Relaxed crystal structures

BPO4 (C2221), relaxed in HSE06:
{"group": "C222_1", "cell": {"a": 6.368, "b": 6.362, "c": 6.222}, "sites": [["B", "4b", 0, 0.1907, 0.25], ["P", "4a", 0.3082, 0, 0], ["O", "8c", 0.1782, 0.0551, 0.1977], ["O", "8c", 0.4503, 0.184, 0.9388]]}

BNO4 (P3121), relaxed in HSE06:
{"group": "P3_121", "cell": {"a": 4.082, "c": 9.331}, "sites": [["B", "3a", 0.4653, 0, "1/3"], ["N", "3b", 0.4671, 0, "5/6"], ["O", "6c", 0.0906, 0.7044, 0.2806], ["O", "6c", 0.1206, 0.7158, 0.793]]}
